Relaxed crystal structures

PbO (Pbcm), relaxed in optB86b-vdW:
{"group": "Pbcm", "cell": {"a": 5.925, "b": 5.508, "c": 4.786}, "sites": [["Pb", "4d", 0.2308, 0.0093, 0.25], ["O", "4d", 0.139, 0.4122, 0.25]]}

PbPo (Fm-3m), relaxed in optB86b-vdW:
{"group": "Fm-3m", "cell": {"a": 6.635}, "sites": [["Pb", "4a", 0, 0, 0], ["Po", "4b", 0.5, 0.5, 0.5]]}

Pb3(BO3)2 (C2/m), relaxed in optB86b-vdW:
{"group": "C2/m", "cell": {"a": 6.307, "b": 5.44, "c": 9.701, "beta": 93.72}, "sites": [["Pb", "2a", 0, 0, 0], ["Pb", "4i", 0.2289, 0, 0.3554], ["B", "4i", 0.3171, 0, 0.7701], ["O", "4i", 0.4073, 0, 0.6419], ["O", "8j", 0.2388, 0.2798, 0.1702]]}

CaPbTe2 (P4/mmm), relaxed in optB86b-vdW:
{"group": "P4/mmm", "cell": {"a": 4.547, "c": 6.432}, "sites": [["Ca", "1a", 0, 0, 0], ["Pb", "1d", 0.5, 0.5, 0.5], ["Te", "1b", 0, 0, 0.5], ["Te", "1c", 0.5, 0.5, 0]]}

CaPbTe2 (R-3m), relaxed in optB86b-vdW:
{"group": "R-3m", "cell": {"a": 4.538, "c": 22.448}, "sites": [["Ca", "3a", 0, 0, 0], ["Pb", "3b", 0, 0, 0.5], ["Te", "6c", 0, 0, 0.2531]]}

Pb4GeTe5 (R-3m), relaxed in optB86b-vdW:
{"group": "R-3m", "cell": {"a": 4.515, "c": 55.755}, "sites": [["Pb", "6c", 0, 0, 0.2011], ["Pb", "6c", 0, 0, 0.3966], ["Ge", "3a", 0, 0, 0], ["Te", "3b", 0, 0, 0.5], ["Te", "6c", 0, 0, 0.0978], ["Te", "6c", 0, 0, 0.3049]]}
